Relaxed structures from a DFT study of In on Sn's site in free-standing monolayer SnSe (puckered)

They can include metastable forms and reference structures, such as a clean host or a free molecule. Learned potentials proposed many of the starting structures, and made any amorphous part.

A slab (InSe50Sn49, net moment 1 μB), relaxed in HSE06:
100
Lattice="20.9809 0 0 0 22.5508 0 0 0 19" pbc="T T F"
Se 2.1 2.705 7.985
Sn 4.206 4.551 8.007
Sn 20.973 4.555 8.022
Sn 4.2 0.044 8.107
Sn 8.401 0.031 8.103
Sn 12.591 0.029 8.118
Sn 16.778 0.036 8.106
Sn 20.975 0.04 8.109
Sn 8.397 4.549 8.088
Sn 12.592 4.56 8.111
Sn 16.787 4.551 8.095
Sn 0.001 9.06 8.11
Sn 4.194 9.068 8.11
Sn 8.392 9.073 8.143
Sn 12.592 9.071 8.136
Sn 16.789 9.071 8.148
Sn -0.002 13.575 8.147
Sn 4.195 13.575 8.144
Sn 4.198 18.078 8.132
Sn 12.59 18.074 8.147
Sn 20.978 18.078 8.135
Sn 8.392 13.572 8.154
Sn 12.589 13.573 8.184
Sn 16.787 13.569 8.155
Sn 8.393 18.081 8.152
Sn 16.784 18.078 8.154
Se 6.303 2.67 8.255
Se 10.493 2.682 8.294
Se 14.687 2.681 8.297
Se 18.878 2.671 8.263
Se 2.099 7.185 8.277
Se 6.291 7.195 8.291
Se 10.491 7.198 8.31
Se 14.69 7.196 8.312
Se 18.889 7.189 8.299
Se 2.099 11.705 8.327
Se 6.295 11.7 8.335
Se 18.883 11.7 8.339
Se 2.099 16.207 8.331
Se 6.3 16.205 8.336
Se 10.493 16.199 8.346
Se 18.881 16.204 8.341
Se 2.1 20.72 8.299
Se 6.299 20.711 8.298
Se 10.498 20.706 8.317
Se 14.684 20.707 8.318
Se 18.88 20.711 8.3
Se 10.49 11.692 8.35
Se 14.69 11.69 8.352
Se 14.688 16.199 8.35
In 2.096 2.298 10.644
Se 0.059 4.84 10.714
Se 4.142 4.842 10.699
Se 8.391 0.424 10.764
Se 12.588 0.431 10.781
Se 16.788 0.424 10.767
Se 0.012 0.456 10.779
Se 4.187 0.459 10.776
Se 8.379 4.931 10.756
Se 12.588 4.93 10.776
Se 16.8 4.931 10.763
Se 0.006 9.428 10.78
Se 4.192 9.431 10.779
Se 8.376 9.417 10.814
Se 12.589 9.428 10.809
Se 16.805 9.413 10.817
Se 12.59 13.946 10.847
Se 0.005 13.954 10.812
Se 4.195 13.955 10.81
Se 8.39 13.952 10.819
Se 16.79 13.95 10.821
Se 0.004 18.48 10.795
Se 4.197 18.479 10.792
Se 8.384 18.479 10.814
Se 12.59 18.468 10.809
Se 16.795 18.479 10.815
Sn 6.292 2.308 10.929
Sn 18.887 2.306 10.935
Sn 2.1 6.748 10.934
Sn 6.256 6.759 10.942
Sn 18.924 6.754 10.95
Sn 10.488 2.3 10.96
Sn 14.689 2.3 10.962
Sn 10.485 6.803 10.97
Sn 14.694 6.804 10.974
Sn 2.095 11.301 10.989
Sn 6.28 11.3 10.998
Sn 10.48 11.295 11.011
Sn 14.698 11.291 11.011
Sn 18.899 11.295 11.002
Sn 2.099 15.829 10.998
Sn 6.291 15.827 11.002
Sn 10.488 15.825 11.011
Sn 14.692 15.823 11.015
Sn 18.886 15.825 11.006
Sn 10.49 20.343 10.986
Sn 14.688 20.344 10.986
Sn 2.099 20.357 10.969
Sn 6.286 20.364 10.968
Sn 18.891 20.362 10.97

A slab (InSe50Sn49, charge -1), relaxed in HSE06:
100
Lattice="20.9809 0 0 0 22.5508 0 0 0 19" pbc="T T F"
Sn 8.386 13.569 7.837
Sn 12.589 13.587 7.831
Sn 16.791 13.569 7.837
Sn 12.589 18.039 7.822
Sn 8.393 0.016 7.889
Sn 12.589 0.036 7.883
Sn 16.784 0.016 7.889
Sn 0.075 4.447 7.94
Sn 4.122 4.447 7.94
Sn 8.356 4.529 7.916
Sn 16.821 4.529 7.916
Sn 12.589 4.553 7.891
Sn 0.008 9.03 7.882
Sn 4.189 9.03 7.882
Sn 12.589 9.05 7.856
Sn 8.379 9.055 7.866
Sn 16.799 9.055 7.866
Sn 0.006 13.579 7.864
Sn 4.19 13.579 7.864
Sn 0.005 18.122 7.897
Sn 4.192 18.122 7.897
Sn 8.383 18.094 7.858
Sn 16.794 18.094 7.858
Sn 0.01 0.074 7.999
Sn 4.187 0.074 7.999
Se 6.279 11.697 8.037
Se 10.48 11.702 8.015
Se 14.698 11.703 8.015
Se 18.898 11.697 8.037
Se 6.277 16.227 8.038
Se 10.491 16.175 7.994
Se 14.687 16.175 7.994
Se 18.9 16.227 8.038
Se 6.289 2.634 8.133
Se 18.889 2.634 8.133
Se 10.486 2.685 8.079
Se 14.691 2.685 8.079
Se 2.098 7.158 8.094
Se 6.296 7.187 8.075
Se 10.487 7.182 8.058
Se 14.691 7.182 8.058
Se 18.882 7.187 8.075
Se 2.098 11.705 8.05
Se 2.098 16.233 8.057
Se 2.098 20.731 8.117
Se 6.325 20.689 8.055
Se 10.508 20.705 8.05
Se 14.67 20.705 8.05
Se 18.853 20.689 8.055
Se 2.098 2.608 8.209
Se 12.589 0.423 10.544
Se 0.001 9.454 10.538
Se 4.196 9.454 10.538
Se 8.399 9.467 10.522
Se 12.589 9.467 10.508
Se 16.778 9.467 10.522
Se 12.589 13.946 10.487
Se 0.002 13.967 10.525
Se 4.195 13.967 10.525
Se 8.381 13.956 10.496
Se 16.797 13.956 10.496
Se 8.427 18.413 10.511
Se 12.589 18.4 10.488
Se 16.751 18.413 10.511
Se 8.437 0.381 10.558
Se 16.74 0.381 10.558
Se 4.213 4.947 10.595
Se 8.395 4.943 10.567
Se 12.589 4.944 10.55
Se 16.783 4.943 10.567
Se 20.964 4.947 10.595
Se 4.201 18.472 10.562
Se 20.977 18.473 10.562
Se 4.317 0.269 10.654
Se 20.861 0.269 10.654
Sn 10.499 2.289 10.738
Sn 14.679 2.289 10.738
Sn 6.281 6.811 10.743
Sn 10.48 6.813 10.723
Sn 14.697 6.813 10.723
Sn 18.896 6.811 10.743
Sn 2.098 11.323 10.713
Sn 6.296 11.328 10.7
Sn 10.496 11.347 10.68
Sn 14.682 11.347 10.68
Sn 18.882 11.328 10.7
Sn 2.098 15.843 10.713
Sn 6.3 15.844 10.697
Sn 10.484 15.839 10.663
Sn 14.694 15.84 10.663
Sn 18.878 15.844 10.697
Sn 10.49 20.273 10.707
Sn 14.688 20.273 10.707
Sn 6.269 20.391 10.731
Sn 18.909 20.391 10.731
Sn 6.299 2.197 10.793
Sn 18.879 2.197 10.793
Sn 2.098 6.785 10.765
Sn 2.098 20.348 10.771
In 2.098 2.34 11.178

A slab (InSe50Sn49, charge +1), relaxed in rev-vdW-DF2:
100
Lattice="21.3365 0 0 0 21.9672 0 0 0 19" pbc="T T F"
Se 2.134 2.574 7.791
Sn 4.297 4.5 8.071
Sn 21.307 4.501 8.072
Sn 0.008 0.093 8.189
Sn 4.259 0.091 8.187
Sn 8.556 4.487 8.214
Sn 17.046 4.486 8.213
Sn 0.01 8.908 8.22
Sn 4.255 8.911 8.223
Sn 8.539 0.09 8.267
Sn 12.8 0.073 8.301
Sn 17.065 0.092 8.27
Se 6.416 2.558 8.314
Se 19.188 2.559 8.315
Sn 12.801 4.479 8.266
Se 6.382 6.932 8.331
Se 19.221 6.93 8.326
Se 2.133 6.968 8.304
Sn 8.54 8.89 8.304
Sn 12.801 8.898 8.293
Sn 17.064 8.89 8.304
Sn 4.269 13.288 8.305
Sn 8.512 13.296 8.334
Sn 17.09 13.293 8.334
Sn 21.333 13.289 8.306
Sn 4.268 17.661 8.291
Sn 21.333 17.661 8.293
Se 10.67 2.543 8.395
Se 14.933 2.542 8.394
Se 10.672 6.964 8.396
Se 14.932 6.964 8.398
Se 2.133 11.347 8.398
Se 6.413 11.349 8.429
Se 19.191 11.349 8.432
Sn 12.802 13.271 8.408
Se 2.134 15.725 8.427
Sn 8.541 17.666 8.361
Sn 12.802 17.689 8.358
Sn 17.061 17.668 8.361
Se 2.134 20.115 8.359
Se 6.384 20.13 8.421
Se 19.221 20.131 8.424
Se 10.657 11.319 8.457
Se 14.948 11.318 8.457
Se 6.423 15.722 8.451
Se 10.683 15.722 8.498
Se 14.922 15.722 8.5
Se 19.181 15.724 8.452
Se 10.666 20.108 8.451
Se 14.938 20.11 8.451
In 2.136 2.419 10.438
Se 0.209 4.529 10.824
Se 4.052 4.528 10.823
Se 0.164 0.541 10.906
Se 4.103 0.54 10.904
Se 8.521 4.767 10.937
Se 17.083 4.766 10.936
Se 0.007 9.126 10.941
Se 4.258 9.127 10.944
Se 8.502 0.371 10.975
Se 12.801 0.362 11.016
Se 17.098 0.371 10.978
Sn 6.383 2.349 11.04
Sn 19.222 2.346 11.041
Se 12.8 4.733 10.979
Sn 2.132 6.655 11.011
Sn 6.445 6.714 11.022
Sn 19.165 6.707 11.017
Se 8.451 9.045 11.038
Se 17.149 9.048 11.039
Se 12.803 9.137 11.028
Se 0.005 13.528 11.023
Se 4.261 13.528 11.022
Se 0.005 17.944 11.002
Se 4.265 17.941 11
Sn 10.658 2.288 11.112
Sn 14.942 2.289 11.112
Sn 10.681 6.675 11.107
Sn 14.923 6.674 11.109
Sn 2.133 11.07 11.112
Sn 6.352 11.069 11.14
Sn 19.249 11.065 11.142
Se 8.535 13.529 11.057
Se 12.8 13.48 11.129
Se 17.07 13.53 11.057
Sn 2.132 15.482 11.144
Se 8.502 17.958 11.078
Se 12.802 17.952 11.073
Se 17.101 17.957 11.079
Sn 2.135 19.913 11.088
Sn 6.395 19.875 11.131
Sn 19.206 19.877 11.133
Sn 10.653 11.045 11.156
Sn 14.951 11.045 11.156
Sn 10.658 15.449 11.207
Sn 14.944 15.449 11.209
Sn 6.386 15.47 11.17
Sn 19.216 15.47 11.17
Sn 10.668 19.891 11.172
Sn 14.935 19.89 11.171

A slab (InSe50Sn49, net moment 1 μB), relaxed in rev-vdW-DF2:
100
Lattice="21.3365 0 0 0 21.9672 0 0 0 19" pbc="T T F"
Se 2.133 2.541 7.995
Sn 4.244 4.449 8.099
Sn 0.023 4.45 8.1
Sn 0.017 0.102 8.179
Sn 4.252 0.103 8.178
Sn 8.533 0.085 8.158
Sn 12.802 0.085 8.178
Sn 17.071 0.085 8.16
Sn 8.528 4.477 8.154
Sn 12.803 4.487 8.174
Sn 17.077 4.476 8.156
Se 6.4 6.941 8.244
Se 19.203 6.942 8.245
Sn 0.002 8.876 8.153
Sn 4.265 8.877 8.153
Sn 8.529 8.877 8.191
Sn 12.802 8.88 8.176
Sn 17.074 8.878 8.191
Sn -0.001 13.278 8.188
Sn 4.268 13.278 8.188
Sn 8.533 13.277 8.183
Sn 12.801 13.282 8.23
Sn 17.071 13.277 8.182
Sn -0.001 17.668 8.174
Sn 4.269 17.668 8.174
Sn 8.528 17.674 8.202
Sn 12.802 17.668 8.182
Sn 17.076 17.674 8.203
Se 6.401 2.533 8.26
Se 10.668 2.549 8.273
Se 14.937 2.548 8.274
Se 19.203 2.532 8.261
Se 2.134 6.941 8.251
Se 10.667 6.941 8.274
Se 14.937 6.942 8.274
Se 2.134 11.338 8.274
Se 6.404 11.339 8.282
Se 10.67 11.33 8.291
Se 14.933 11.33 8.29
Se 19.2 11.339 8.282
Se 2.134 15.727 8.283
Se 6.406 15.723 8.289
Se 10.672 15.722 8.289
Se 14.931 15.722 8.289
Se 19.198 15.722 8.288
Se 2.134 20.113 8.284
Se 6.406 20.112 8.251
Se 10.672 20.114 8.285
Se 14.932 20.114 8.285
Se 19.199 20.111 8.251
In 2.136 2.327 10.795
Se 0.053 4.684 10.839
Se 4.212 4.683 10.838
Se 4.272 0.342 10.899
Se 8.534 0.341 10.875
Se 17.071 0.34 10.877
Se 21.333 0.342 10.9
Se 12.802 0.356 10.89
Se 8.523 4.747 10.868
Se 12.802 4.742 10.887
Se 17.081 4.747 10.87
Sn 6.368 6.647 10.947
Sn 19.235 6.649 10.948
Se -0.002 9.133 10.868
Se 4.269 9.133 10.868
Se 8.519 9.119 10.906
Se 12.801 9.132 10.892
Se 17.085 9.119 10.906
Se 0.003 13.533 10.899
Se 4.264 13.533 10.9
Se 8.534 13.53 10.896
Se 12.802 13.53 10.936
Se 17.07 13.529 10.895
Se 4.272 17.927 10.886
Se 8.528 17.929 10.91
Se 12.802 17.919 10.898
Se 17.076 17.929 10.91
Se 21.333 17.926 10.885
Sn 6.394 2.273 10.977
Sn 10.666 2.287 10.985
Sn 14.94 2.287 10.986
Sn 19.213 2.272 10.979
Sn 2.133 6.661 10.964
Sn 10.662 6.678 10.985
Sn 14.943 6.678 10.986
Sn 2.134 11.066 10.986
Sn 6.393 11.071 10.996
Sn 10.66 11.063 11.001
Sn 14.943 11.064 11.001
Sn 19.211 11.071 10.996
Sn 2.134 15.478 10.998
Sn 6.4 15.472 11.005
Sn 10.661 15.477 11.005
Sn 14.943 15.476 11.004
Sn 19.204 15.472 11.004
Sn 2.134 19.871 11.001
Sn 6.375 19.902 10.968
Sn 10.664 19.856 11
Sn 14.941 19.857 11
Sn 19.231 19.902 10.967

A slab (InSe50Sn49, charge -1), relaxed in rev-vdW-DF2:
100
Lattice="21.3365 0 0 0 21.9672 0 0 0 19" pbc="T T F"
Sn 8.522 0.065 7.914
Sn 12.802 0.084 7.905
Sn 17.081 0.066 7.914
Sn 8.507 4.465 7.929
Sn 12.802 4.475 7.906
Sn 17.096 4.465 7.929
Sn -0.001 8.839 7.912
Sn 4.268 8.839 7.912
Sn 8.522 8.862 7.889
Sn 12.802 8.863 7.882
Sn 17.082 8.862 7.889
Sn 0.005 13.265 7.899
Sn 4.262 13.265 7.899
Sn 8.538 13.256 7.873
Sn 12.802 13.28 7.863
Sn 17.066 13.257 7.873
Sn 12.802 17.629 7.864
Sn 0.001 17.678 7.923
Sn 4.266 17.678 7.923
Sn 8.518 17.674 7.89
Sn 17.086 17.674 7.89
Sn 0.029 0.12 8.008
Sn 4.237 0.119 8.007
Se 10.663 2.544 8.011
Se 14.94 2.545 8.011
Sn 0.075 4.388 7.961
Sn 4.192 4.389 7.962
Se 2.134 6.911 8.034
Se 6.404 6.933 8.015
Se 10.668 6.927 7.997
Se 14.935 6.927 7.996
Se 19.199 6.933 8.015
Se 2.134 11.33 8.001
Se 6.39 11.324 7.986
Se 10.659 11.329 7.967
Se 14.944 11.329 7.967
Se 19.213 11.325 7.987
Se 2.134 15.73 8.006
Se 6.385 15.731 7.99
Se 10.67 15.705 7.951
Se 14.933 15.705 7.951
Se 19.219 15.731 7.991
Se 6.418 20.094 8.004
Se 10.676 20.113 7.99
Se 14.928 20.113 7.99
Se 19.186 20.094 8.004
Se 2.134 2.485 8.1
Se 6.396 2.517 8.057
Se 19.208 2.517 8.056
Se 2.134 20.123 8.062
Se 8.559 0.323 10.63
Se 12.802 0.345 10.613
Se 17.045 0.323 10.63
Se 8.543 4.743 10.632
Se 12.802 4.743 10.616
Se 17.061 4.743 10.633
Se -0.002 9.138 10.62
Se 4.269 9.138 10.62
Se 8.547 9.15 10.596
Se 12.802 9.145 10.586
Se 17.056 9.15 10.596
Se -0.002 13.531 10.609
Se 4.269 13.531 10.609
Se 8.527 13.525 10.582
Se 12.802 13.522 10.567
Se 17.077 13.525 10.582
Se 0.003 17.915 10.637
Se 4.264 17.915 10.637
Se 8.569 17.88 10.592
Se 12.802 17.888 10.578
Se 17.034 17.88 10.592
Se 4.373 0.234 10.707
Se 21.231 0.234 10.709
Sn 10.673 2.279 10.72
Sn 14.931 2.279 10.72
Se 4.29 4.759 10.667
Se 21.314 4.758 10.667
Sn 6.389 6.671 10.732
Sn 10.66 6.679 10.709
Sn 14.944 6.679 10.709
Sn 19.215 6.671 10.733
Sn 2.133 11.065 10.711
Sn 6.41 11.069 10.699
Sn 10.678 11.089 10.68
Sn 14.926 11.089 10.681
Sn 19.194 11.069 10.699
Sn 2.133 15.467 10.714
Sn 6.408 15.468 10.7
Sn 10.66 15.475 10.668
Sn 14.944 15.475 10.668
Sn 19.195 15.469 10.7
Sn 10.663 19.817 10.698
Sn 14.941 19.817 10.698
Sn 6.37 19.898 10.728
Sn 19.234 19.898 10.728
Sn 6.398 2.223 10.768
Sn 19.206 2.224 10.768
Sn 2.133 6.652 10.752
Sn 2.133 19.852 10.767
In 2.134 2.308 11.137
